Relaxed structures: amorphous SiO2/HfO2 with an oxide layer of 50% La and 50% V

Each slab has the added oxide between SiO2 below and HfO2 above. Learned potentials melted, quenched and relaxed it. DFT then relaxed only its middle, for up to 12 steps.

A slab (Hf24La4O112Si24V4), relaxed in r2SCAN:
168
Lattice="10.5 0 0 0 10.5 0 0 0 30" pbc="T T F"
O 7.487 4.775 5.287
O 4.785 4.361 5.396
O 6.222 2.207 5.559
O 9.976 4.324 5.72
O 2.153 3.563 5.756
Si 6.265 3.812 5.845
O 9.567 6.902 5.752
O 0.274 1.742 6.045
Si 8.825 5.439 6.049
O 1.538 8.068 5.972
O 9.984 9.557 6.141
O 6.051 10.086 6.119
O 8.296 1.01 6.212
Si 0.625 3.317 6.29
Si 3.409 4.463 6.279
O 2.889 5.972 6.3
O 4.306 8.141 6.376
Si 6.728 1.001 6.543
Si 10.488 8.053 6.49
Si 9.77 0.587 6.633
Si 2.859 7.511 6.74
Si 5.507 8.925 7.122
O 6.395 3.799 7.465
O 8.242 5.737 7.536
O 6.797 7.999 7.56
O 0.604 3.731 7.844
O 3.838 4.085 7.813
O 0.049 7.833 8.141
O 9.853 0.628 8.24
O 6.477 1.127 8.17
O 2.609 7.785 8.324
Si 7.15 6.618 8.353
O 4.895 9.647 8.44
Si 5.287 4.387 8.475
O 5.663 5.964 8.541
Si 5.18 0.566 9.12
Si 1.248 8.231 9.117
O 3.855 1.529 9.235
O 1.328 9.808 9.234
Si 0.378 3.858 9.434
Si 0.269 0.482 9.653
O 8.135 6.915 9.684
O 5.558 3.61 9.852
O 1.95 3.72 9.921
O 10.288 5.301 9.856
O 9.833 2.786 10.007
Si 2.746 2.317 10.226
O 1.479 1.344 10.405
Si 9.611 6.654 10.441
O 0.537 7.63 10.462
O 5.779 0.215 10.592
O 9.664 0.113 10.77
La 7.911 1.916 10.917
Si 4.959 3.821 11.376
O 4.647 5.4 11.434
O 3.662 2.812 11.498
O 4.684 8.203 11.487
Si 5.674 9.492 11.839
O 7.165 8.924 11.933
O 9.413 6.7 12.038
O 6.12 3.221 12.291
Si 4.389 6.797 12.291
La 9.121 9.435 12.703
O 2.897 6.674 12.829
O 7.953 1.044 12.923
O 5.17 10.351 13.088
La 0.807 6.139 13.371
O 5.574 6.7 13.443
O 7.848 4.83 13.864
O 0.396 8.28 14.023
La 5.974 1.678 14.088
V 6.523 5.585 14.415
O 1.307 0.039 14.948
O 5.442 4.326 15.08
Si 1.145 8.928 15.32
O 10.439 5.147 15.459
O 3.599 1.632 15.585
O 2.561 8.272 15.683
O 1.036 2.661 15.8
O 2.934 4.581 15.829
O 7.198 6.286 15.813
V 1.977 1.309 15.947
O 8.168 2.926 15.877
Si 4.436 4.659 16.386
Hf 8.673 4.832 16.405
O 6.186 1.356 16.543
O 0.109 8.865 16.556
O 8.559 0.465 16.85
Si 7.697 1.842 16.95
Hf 1.259 4.497 16.892
O 4.724 6.206 16.895
O 7.3 8.445 17.075
O 1.494 6.432 17.291
O 4.15 9.768 17.389
O 4.689 3.514 17.503
Hf 3.43 7.911 17.485
Hf 4.441 1.175 17.602
O 2.12 1.024 17.668
O 8.929 6.516 17.703
O 7.1 4.684 17.791
V 7.916 9.713 17.928
O 9.934 4.046 17.952
Hf 0.075 7.539 18.044
Hf 6.663 6.638 18.053
O 7.742 2.348 18.493
O 1.895 8.871 18.744
O 2.051 3.754 18.794
O 5.144 7.88 18.774
O 9.341 9.174 18.926
O 6.672 10.124 18.917
Hf 6.127 3.477 19.231
O 5.038 1.815 19.349
O 2.911 6.53 19.254
Hf 1.061 0.304 19.438
O 5.44 5.399 19.485
O 10.027 1.435 19.559
Hf 9.311 3.251 19.727
O 7.379 7.228 19.957
O 0.241 7.191 20.135
Si 4.064 5.841 20.156
O 2.196 1.672 20.367
V 2.095 3.368 20.425
Hf 5.687 8.692 20.52
O 7.637 3.9 20.583
Hf 2.283 8.043 20.638
Hf 8.983 8.143 20.665
O 0.503 3.987 20.853
O 3.578 4.415 20.881
O 3.845 9.491 20.897
O 0.702 9.608 21.006
O 7.508 9.491 21.132
O 4.154 7.011 21.249
O 2.225 3.093 22.675
O 5.728 3.09 22.673
O 9.222 3.092 22.672
O 2.229 8.343 22.679
O 5.723 8.341 22.672
O 9.224 8.341 22.675
O 2.225 0.371 22.871
O 5.723 0.369 22.872
O 9.225 0.368 22.869
O 2.226 5.621 22.869
O 5.725 5.619 22.867
O 9.226 5.62 22.869
Hf 0.474 4.508 23.157
Hf 3.975 4.506 23.155
Hf 7.474 4.506 23.156
Hf 0.475 9.758 23.16
Hf 3.974 9.756 23.161
Hf 7.473 9.757 23.157
Hf 2.225 1.844 24.259
Hf 5.724 1.844 24.26
Hf 9.223 1.844 24.257
Hf 2.227 7.092 24.261
Hf 5.725 7.093 24.257
Hf 9.225 7.093 24.26
O 0.472 3.14 24.631
O 3.976 3.139 24.631
O 7.475 3.141 24.633
O 0.474 8.389 24.635
O 3.978 8.388 24.637
O 7.472 8.39 24.632
O 0.474 0.699 24.684
O 3.973 0.697 24.686
O 7.475 0.698 24.682
O 0.476 5.947 24.684
O 3.976 5.946 24.682
O 7.475 5.947 24.681

A slab (Hf24La4O112Si24V4), relaxed in r2SCAN:
168
Lattice="10.5 0 0 0 10.5 0 0 0 30" pbc="T T F"
O 8.751 1.072 5.329
O 0.899 1.515 5.446
O 9.747 3.645 5.537
O 7.981 8.925 5.606
O 6.188 0.344 5.807
O 9.071 6.394 5.813
O 3.649 1.097 5.861
Si 9.928 2.061 5.917
Si 7.746 10.481 6.046
O 7.373 4.471 6.185
Si 8.949 4.845 6.318
Si 2.13 1.106 6.444
Si 8.864 7.868 6.488
O 10.311 8.581 6.567
Si 5.07 1.144 6.659
O 5.533 2.681 6.825
O 1.906 10.106 7.021
Si 6.373 3.944 7.336
O 9.815 1.931 7.546
O 2.064 2.247 7.578
O 8.029 0.079 7.652
O 5.334 5.141 7.677
Si 0.784 9.171 7.704
O 9.45 4.824 7.875
O 8.181 7.773 7.973
O 4.922 0.519 8.159
O 1.421 7.861 8.39
Si 9.256 0.728 8.485
O 7.304 3.575 8.63
O 10.433 10.126 8.716
O 3.167 4.187 8.826
Si 4.35 5.271 8.945
Si 2.384 2.801 9.041
O 3.718 6.763 9.025
Si 8.444 4.617 9.145
Si 4.106 0.243 9.529
Si 7.804 7.548 9.512
Si 2.617 7.821 9.515
O 3.228 9.347 9.602
O 7.723 5.959 9.666
O 3.228 1.592 9.805
O 1.046 3.042 9.85
O 8.828 1.291 9.92
O 6.361 8.149 10.024
O 9.229 4.097 10.412
O 5.103 5.021 10.367
O 8.985 8.237 10.391
O 5.298 0.031 10.611
O 2.07 7.248 10.942
Si 0.144 3.656 11.02
Si 6.009 9.209 11.209
Si 9.089 1.378 11.524
O 0.863 4.927 11.65
Si 8.953 9.021 11.815
O 7.412 9.517 11.941
O 10.222 2.443 11.998
Si 4.936 4.882 11.986
O 9.719 10.438 11.951
O 7.657 1.822 12.14
Si 1.942 6.058 12.065
O 5.347 3.3 12.283
O 3.352 5.29 12.302
O 5.089 8.823 12.524
O 5.806 5.811 12.948
O 9.498 8.008 12.912
Si 6.338 2.224 12.965
O 5.492 0.888 13.369
O 1.315 6.736 13.402
Si 5.384 9.835 13.823
Si 10.42 7.305 14.048
O 6.902 2.782 14.415
O 6.683 9.229 14.598
O 9.502 6.218 14.792
O 0.711 2.647 14.926
La 5.414 6.981 14.851
O 4.187 9.639 14.877
O 0.381 8.495 15.072
O 4.339 3.177 15.197
V 5.872 3.303 15.738
O 3.522 5.873 15.741
O 6.389 4.917 16.094
La 3.609 0.889 16.28
V 0.659 3.125 16.432
O 1.005 4.904 16.486
O 9.793 10.429 16.576
La 8.743 5.484 16.719
V 0.379 9.175 16.701
La 7.601 9.687 16.68
O 1.832 10.001 16.805
V 2.412 5.9 16.942
O 5.835 2.066 16.996
O 9.493 3.023 17.024
O 6.051 7.841 17.039
O 1.841 7.458 17.085
O 2.054 2.379 17.189
O 9.285 7.875 17.183
O 3.21 5.855 18.549
O 3.982 0.885 18.804
O 7.578 1.06 18.839
O 7.463 3.63 18.845
O 0.478 8.948 18.795
O 7.644 6.346 18.882
O 7.557 8.932 18.939
O 0.443 1.18 19.017
O 4.015 3.437 18.96
O 0.552 3.65 18.987
O 0.377 6.384 19.038
O 3.976 8.509 18.997
Hf 5.897 7.74 19.051
Hf 5.786 2.399 19.175
Hf 9.255 2.473 19.156
Hf 2.207 2.424 19.306
Hf 2.134 7.686 19.256
Hf 9.278 7.718 19.291
Hf 3.956 4.928 20.421
Hf 7.463 5.001 20.426
Hf 3.994 10.155 20.42
Hf 0.473 5.011 20.496
Hf 0.477 10.335 20.459
Hf 7.522 10.343 20.473
O 9.205 3.903 20.639
O 5.598 6.381 20.62
O 5.785 9.169 20.602
O 5.743 3.865 20.687
O 2.181 9.16 20.672
O 9.28 9.185 20.718
O 5.752 1.18 20.838
O 2.251 3.88 20.782
O 2.277 1.151 20.9
O 9.192 1.226 20.902
O 2.281 6.438 20.89
O 9.187 6.423 20.95
O 0.473 0.048 22.564
O 3.975 0.043 22.561
O 7.479 0.042 22.562
O 0.481 5.299 22.569
O 3.973 5.292 22.566
O 7.474 5.293 22.564
O 0.476 2.576 22.755
O 3.976 2.569 22.758
O 7.478 2.569 22.758
O 0.478 7.825 22.758
O 3.976 7.818 22.76
O 7.478 7.819 22.759
Hf 2.224 1.458 23.044
Hf 5.725 1.456 23.046
Hf 9.228 1.457 23.047
Hf 5.726 6.705 23.049
Hf 9.228 6.708 23.048
Hf 2.226 6.706 23.052
Hf 0.477 4.042 24.15
Hf 3.975 4.041 24.149
Hf 7.477 4.04 24.147
Hf 0.477 9.294 24.148
Hf 3.977 9.292 24.146
Hf 7.478 9.292 24.147
O 2.225 0.087 24.517
O 5.726 0.085 24.518
O 9.225 0.085 24.522
O 2.226 5.335 24.529
O 5.725 5.334 24.522
O 9.224 5.334 24.519
O 2.224 2.893 24.573
O 5.727 2.893 24.572
O 9.228 2.893 24.575
O 2.226 8.146 24.576
O 5.727 8.144 24.573
O 9.228 8.143 24.575

A slab (Hf24La4O112Si24V4), relaxed in r2SCAN:
168
Lattice="10.5 0 0 0 10.5 0 0 0 31" pbc="T T F"
O 8.5 3.417 5.495
O 6.526 1.433 6.014
Si 7.221 2.867 6.415
O 3.839 0.305 6.583
O 5.876 3.805 6.628
Si 9.366 3.855 6.885
Si 5.399 0.698 6.98
O 9.153 5.465 7.037
O 0.466 3.497 7.105
O 6.089 9.77 7.248
O 1.533 9.385 7.435
Si 2.679 0.043 7.731
O 3.312 3.668 7.728
O 8.234 2.994 7.767
O 7.688 7.738 7.825
Si 4.943 3.433 7.939
O 1.906 1.447 7.963
Si 1.785 3.06 8.03
O 5.182 1.82 8.17
Si 8.811 6.591 8.158
O 10.291 7.312 8.35
Si 6.584 8.789 8.415
Si 1.046 8.331 8.613
O 5.242 8.067 9.038
O 5.672 4.279 9.118
O 2.461 7.602 9.057
O 3.459 9.999 9.077
O 8.081 5.749 9.355
O 1.367 3.552 9.526
O 7.314 9.8 9.464
Si 3.756 8.474 9.609
O 0.505 9.265 9.827
Si 6.84 4.981 10.132
O 7.442 3.739 10.991
Si 7.625 9.696 11.017
Si 1.027 3.371 11.115
Si 10.334 8.555 11.135
O 9.967 2.916 11.171
O 3.75 8.42 11.19
O 8.712 8.521 11.161
O 6.39 6.099 11.307
O 0.175 7.006 11.348
O 8.332 0.511 11.633
O 6.234 9.35 11.736
O 1.22 4.808 11.809
Si 8.711 3.558 11.975
O 1.853 2.433 12.181
Si 4.809 8.875 12.306
O 0.437 9.459 12.284
O 9.191 5.02 12.512
Si 0.141 5.821 12.451
Si 6.33 6.537 12.907
O 4.177 10.136 13.063
Si 8.653 0.934 13.166
O 8.332 2.52 13.201
O 5.059 7.539 13.183
O 3.712 3.807 13.375
O 7.549 7.479 13.581
Si 2.414 2.871 13.674
O 6.063 5.18 13.73
O 10.133 0.731 13.82
O 0.535 6.281 13.922
Si 0.347 9.742 13.858
O 7.718 10.323 14.036
Si 5.004 4.093 14.338
O 1.891 9.487 14.276
O 2.812 1.443 14.443
Si 3.24 10.374 14.358
Si 8.127 8.723 14.487
O 9.748 8.704 14.485
O 5.684 2.703 14.67
O 1.489 3.51 14.857
O 4.154 9.969 15.613
O 4.334 4.828 15.675
La 6.113 0.938 15.954
La 0.788 5.683 15.996
O 7.567 8.721 16
O 0.659 10.457 16.226
O 7.561 2.628 16.763
La 1.467 2.045 16.904
O 1.566 7.895 16.873
O 10.066 3.893 17.012
O 4.008 2.505 17.061
V 4.221 4.142 17.31
O 8.975 6.761 17.436
La 4.287 8.475 17.447
V 0.889 9.324 17.477
V 8.851 2.9 17.743
O 2.604 4.824 17.698
V 7.959 8.018 17.675
O 9.685 1.467 17.91
O 5.779 4.597 17.862
O 6.43 7.35 17.904
O 9.641 9.286 17.911
O 2.428 10.248 17.942
O 5.832 10.16 17.884
O 8.331 3.556 19.35
O 4.158 6.46 19.479
O 7.834 8.824 19.489
O 4.142 3.899 19.617
O 0.733 6.371 19.556
O 0.931 9.095 19.571
O 7.748 0.942 19.679
O 0.871 1.095 19.667
O 4.274 1.13 19.694
O 0.786 3.843 19.659
O 4.215 9.096 19.7
Hf 5.864 5.301 19.794
O 7.777 6.049 19.846
Hf 9.544 10.44 19.796
Hf 2.446 5.178 19.896
Hf 5.969 10.457 19.894
Hf 9.617 5.205 20.04
Hf 2.57 10.498 20.042
Hf 7.805 2.47 21.143
Hf 0.774 7.808 21.131
Hf 0.804 2.521 21.181
Hf 4.297 2.568 21.152
Hf 7.746 7.692 21.183
Hf 4.207 7.761 21.191
O 9.548 1.434 21.343
O 6.042 1.467 21.417
O 6.131 3.985 21.385
O 2.486 6.661 21.376
O 5.922 6.697 21.354
O 2.559 1.469 21.498
O 9.571 6.687 21.459
O 9.54 9.235 21.497
O 2.525 3.999 21.605
O 9.513 3.979 21.633
O 2.514 9.2 21.641
O 6.099 9.205 21.559
O 0.793 2.849 23.266
O 4.29 2.842 23.268
O 7.787 2.845 23.271
O 0.791 8.099 23.267
O 4.292 8.093 23.259
O 7.792 8.097 23.263
O 0.793 0.125 23.453
O 4.293 0.12 23.461
O 7.794 0.125 23.456
O 0.79 5.376 23.464
O 4.291 5.367 23.455
O 7.793 5.372 23.458
Hf 2.538 4.257 23.75
Hf 6.041 4.253 23.749
Hf 2.542 9.507 23.745
Hf 6.043 9.507 23.745
Hf 9.543 9.508 23.746
Hf 9.542 4.259 23.752
Hf 0.793 1.592 24.848
Hf 4.293 6.841 24.843
Hf 7.793 6.843 24.846
Hf 4.292 1.591 24.852
Hf 7.793 1.59 24.851
Hf 0.792 6.846 24.852
O 2.538 2.884 25.224
O 6.038 2.886 25.228
O 9.544 2.884 25.222
O 2.544 8.136 25.218
O 6.041 8.136 25.217
O 9.541 8.138 25.22
O 2.541 0.442 25.274
O 6.045 0.444 25.273
O 9.543 0.443 25.274
O 2.544 5.695 25.275
O 6.042 5.694 25.269
O 9.54 5.696 25.28

A slab (Hf24La4O112Si24V4), relaxed in r2SCAN:
168
Lattice="10.5 0 0 0 10.5 0 0 0 30" pbc="T T F"
O 1.021 2.878 5.419
O 8.848 3.365 5.398
O 9.662 0.844 5.549
O 8.934 8.699 5.546
O 3.728 3.622 5.584
O 1.872 5.429 5.605
O 8.555 5.945 5.628
O 5.6 1.878 5.887
Si 10.038 2.383 5.938
O 6.349 4.383 5.88
Si 2.183 3.877 6.014
Si 7.954 4.515 6.145
O 3.03 7.819 6.233
Si 5.149 3.364 6.332
Si 9.135 7.288 6.347
Si 8.817 10.15 6.281
O 4.617 9.996 6.401
O 7.244 10.468 6.397
O 0.26 7.228 6.525
Si 1.817 6.752 6.561
Si 5.798 0.552 6.777
Si 4.233 8.568 7.067
O 5.679 7.827 7.263
O 10.024 2.492 7.566
O 2.139 3.711 7.635
O 8.223 7.359 7.706
O 8.171 4.303 7.76
O 9.385 9.998 7.782
O 4.959 3.397 7.96
O 2.187 6.271 8.072
O 5.723 0.973 8.359
Si 6.803 7.678 8.431
Si 9.48 3.697 8.508
O 0.044 4.913 8.611
O 3.749 8.803 8.582
O 1.15 9.013 8.579
Si 1.66 4.864 8.667
Si 5.07 2.241 9.084
Si 10.202 9.527 9.063
O 6.851 9.11 9.193
Si 2.446 8.677 9.523
O 3.559 2.03 9.621
O 6.334 6.669 9.632
O 0.085 0.474 9.786
O 9.336 2.996 9.954
O 8.077 0.747 10.143
O 2.291 4.393 10.082
O 9.223 8.811 10.148
O 5.969 2.629 10.373
O 2.029 7.305 10.38
Si 7.8 9.675 10.361
Si 9.488 1.457 10.482
Si 2.827 2.985 10.709
O 2.975 9.376 10.945
Si 5.839 6.519 11.194
O 1.631 2.142 11.308
O 5.91 4.953 11.495
O 4.359 7.1 11.522
Si 5.534 3.431 11.706
Si 2.92 7.836 11.659
O 7.204 9.618 11.836
O 3.918 3.301 11.885
O 9.799 1.474 12.083
O 6.804 7.18 12.29
Si 0.779 1.856 12.655
O 6.271 2.849 13.051
O 2.306 7.989 13.116
Si 6.951 8.599 13.082
O 0.634 3.394 13.268
O 1.473 0.801 13.609
O 5.71 9.147 13.972
O 8.223 8.509 14.063
La 3.353 9.982 14.139
O 5.363 4.956 14.567
La 0.051 8.148 14.583
V 5.956 3.319 14.731
V 0.877 4.361 14.673
O 10.414 5.693 14.682
O 2.538 4.908 14.835
O 4.742 2.345 15.384
V 4.023 5.466 15.625
O 1.894 9.087 15.699
O 7.231 3.332 15.804
O 3.988 7.129 15.771
O 0.578 3.309 15.961
O 9.524 9.459 16.106
La 7.114 9.33 16.213
O 4.141 10.19 16.412
O 7.092 6.996 16.826
O 4.233 4.678 17.046
O 6.584 1.101 17.122
Hf 3.099 8.438 17.235
Hf 4.546 1.38 17.346
O 0.666 7.42 17.421
Hf 0.69 2.821 17.912
Hf 10.342 9.374 17.899
O 2.636 1.99 18.05
Hf 7.336 2.828 17.959
O 2.917 6.524 18.228
O 9.268 3.18 18.343
V 7.354 6.399 18.345
O 4.815 8.482 18.253
O 8.282 9.078 18.344
O 10.427 0.879 18.353
O 0.86 4.83 18.453
O 6.654 4.832 18.456
Si 1.336 6.385 18.483
O 8.981 6.045 18.638
O 5.458 2.763 18.812
O 2.018 9.238 18.776
O 4.491 0.537 19.219
La 4.396 5.023 19.616
O 7.631 1.759 19.714
O 6.6 7.289 19.738
O 10.204 8.681 19.8
O 1.021 2.715 19.994
Hf 2.61 1.383 20.086
O 1.076 6.617 20.114
Hf 4.866 8.7 20.177
Hf 9.761 1.576 20.313
Hf 9.966 5.196 20.302
Hf 8.228 8.656 20.285
Hf 5.845 1.392 20.46
O 6.413 9.935 20.607
Hf 1.451 8.814 20.732
O 1.023 0.258 20.757
O 3.81 2.896 20.834
O 3.817 7.059 20.85
O 9.144 3.463 20.968
O 8.921 6.748 21.007
O 3.398 10.011 21.01
O 8.896 10.401 21.025
O 5.084 1.556 22.574
O 10.331 1.553 22.554
O 10.332 5.048 22.558
O 5.082 5.054 22.573
O 5.085 8.55 22.572
O 10.332 8.554 22.556
O 7.804 8.549 22.748
O 7.803 1.549 22.758
O 2.556 1.552 22.761
O 2.558 5.048 22.763
O 7.803 5.051 22.751
O 2.559 8.553 22.762
Hf 8.921 3.301 23.036
Hf 8.922 6.8 23.036
Hf 8.92 10.3 23.035
Hf 3.674 3.3 23.059
Hf 3.675 6.802 23.056
Hf 3.672 10.303 23.055
Hf 1.079 1.55 24.144
Hf 1.084 5.047 24.146
Hf 1.083 8.551 24.143
Hf 6.339 1.548 24.155
Hf 6.339 5.05 24.152
Hf 6.341 8.547 24.151
O 5.045 3.304 24.532
O 10.289 3.299 24.511
O 5.043 6.801 24.532
O 10.29 6.801 24.51
O 5.043 10.303 24.527
O 10.287 10.306 24.509
O 2.231 3.297 24.58
O 7.487 3.301 24.569
O 2.23 6.8 24.573
O 7.488 6.8 24.567
O 2.229 10.3 24.576
O 7.487 10.294 24.569

A slab (Hf24La4O112Si24V4), relaxed in r2SCAN:
168
Lattice="10.5 0 0 0 10.5 0 0 0 30" pbc="T T F"
O 0.058 4.29 5.311
O 0.013 8.662 5.303
O 9.067 2.102 5.419
O 8.322 10.027 5.382
O 1.52 6.485 5.553
O 8.272 7.332 5.577
O 2.578 8.879 5.643
O 6.614 1.457 5.7
O 2.605 4.09 5.676
O 8.034 4.657 5.773
Si 9.26 3.594 5.98
Si 1.286 8.006 6.031
Si 9.034 8.709 5.952
Si 8.101 0.973 6.055
Si 1.323 4.971 6.05
O 4.821 10.1 6.066
O 4.25 2.17 6.16
O 4.728 7.453 6.197
O 4.949 4.838 6.498
Si 3.943 8.838 6.493
Si 5.319 1.043 6.556
Si 3.852 3.66 6.588
Si 8.076 6.075 6.58
Si 5.199 6.271 7.203
O 6.773 6.34 7.464
O 9.481 3.463 7.597
O 1.049 8.034 7.644
O 9.126 8.83 7.577
O 8.233 0.871 7.678
O 1.112 4.947 7.679
O 9.29 6.03 7.662
O 5.707 0.946 8.146
O 3.523 3.583 8.148
O 3.565 8.89 8.072
Si 10.117 4.784 8.301
Si 10.39 8.672 8.579
O 4.507 6.543 8.65
Si 7.152 0.854 8.897
O 1.491 1.993 8.925
O 0.347 10.08 9.157
Si 3.798 7.922 9.327
Si 2.988 2.581 9.421
O 7.415 2.355 9.617
O 9.777 7.627 9.675
O 9.66 4.371 9.797
Si 0.667 0.967 9.935
O 7.599 10.181 9.857
O 3.922 1.271 10.096
Si 8.787 3.01 10.246
O 2.445 7.537 10.167
O 9.781 1.758 10.278
O 4.533 8.999 10.324
O 2.836 3.645 10.626
Si 4.447 10.486 11.045
Si 9.266 7.483 11.192
O 1.277 0.681 11.352
Si 7.577 10.06 11.479
Si 1.79 7.291 11.632
O 8.047 8.469 11.617
O 5.986 10.471 11.743
O 8.475 3.422 11.785
O 1.675 5.712 11.85
O 8.822 6.06 11.783
O 0.232 7.843 11.888
Si 2.433 4.272 12.075
O 3.604 10.432 12.415
O 8.426 0.283 12.606
Si 8.31 4.787 12.672
O 3.867 4.767 12.773
O 2.528 8.061 12.849
O 1.542 3.315 12.949
O 6.682 4.947 12.899
La 0.036 1.577 13.146
O 5.261 7.212 13.247
V 5.201 5.61 13.499
Si 2.783 9.581 13.513
O 1.333 10.113 13.951
O 9.031 4.59 14.057
La 0.042 8.024 14.385
La 6.379 9.306 14.446
O 3.749 9.412 14.828
O 8.095 8.099 14.934
O 5.096 5.4 15.241
O 6.076 1.051 15.258
O 9.726 1.919 15.473
O 3.704 2.382 15.789
O 1.842 7.474 15.889
O 9.94 6.472 16.051
O 9.995 9.42 16.128
La 8.826 4.099 16.312
V 5.412 2.045 16.39
O 1.722 4.435 16.407
O 5.247 7.839 16.432
O 6.335 3.411 16.45
V 5.709 6.205 16.72
Hf 3.233 8.574 16.683
Hf 9.334 0.635 16.879
V 2.579 3.093 16.929
O 7.372 6.228 16.861
O 7.58 9.92 16.914
Hf 8.754 7.937 16.966
Hf 0.952 6.311 17.464
O 1.549 1.907 17.585
O 8.34 2.148 17.853
O 5.402 1.172 17.983
O 2.561 9.776 18.032
O 10.495 7.949 18.125
O 3.76 3.476 18.159
O 5.091 5.685 18.182
O 2.867 7.163 18.245
O 9.689 5.294 18.259
Hf 6.643 9.757 18.721
O 9.973 0.246 18.867
O 4.957 8.85 18.948
O 8.118 8.374 18.977
O 1.579 5.054 19.055
Hf 3.44 5.427 19.435
Hf 1.179 1.174 19.519
Hf 4.617 2.28 19.652
O 10.492 2.807 19.721
Hf 8.447 2.075 19.841
Hf 3.184 8.765 19.796
Hf 10.048 8.662 20.002
O 7.23 0.283 20.243
O 3.252 0.907 20.165
O 6.394 2.801 20.201
Hf 10.144 5.03 20.17
O 1.326 9.734 20.435
O 0.408 7.008 20.474
O 3.473 3.735 20.645
O 8.496 3.89 20.757
O 3.216 6.836 20.804
O 9.14 1.139 21.573
O 1.206 1.616 21.689
O 3.987 9.278 21.661
O 0.916 4.849 21.847
O 9.121 5.969 21.943
O 9.293 8.8 21.998
O 5.704 5.183 22.059
O 6.609 8.558 22.14
Hf 2.497 0.007 22.34
Hf 2.212 3.352 22.305
Hf 7.196 3.665 22.326
Hf 7.638 10.403 22.408
O 6.501 1.743 22.48
Hf 2.104 6.614 22.562
O 1.646 8.583 22.676
O 3.524 1.903 22.832
Hf 7.775 7.087 23.087
Hf 10.195 1.588 23.25
O 3.14 4.809 23.311
O 8.829 3.083 23.372
Hf 9.984 4.896 23.468
Hf 4.983 8.723 23.543
Hf 10.368 8.867 23.709
O 7.706 5.159 23.774
O 3.687 7.137 23.769
O 9.018 0.045 23.916
O 1.016 0.139 23.861
Hf 5.11 1.494 23.913
O 0.792 3.277 23.893
Hf 4.994 5.396 23.874
O 0.567 6.556 23.953
O 6.302 10.304 24.034
O 3.789 10.285 24.073
O 6.072 7.109 24.307
O 5.441 3.444 24.388
O 8.834 7.845 24.48
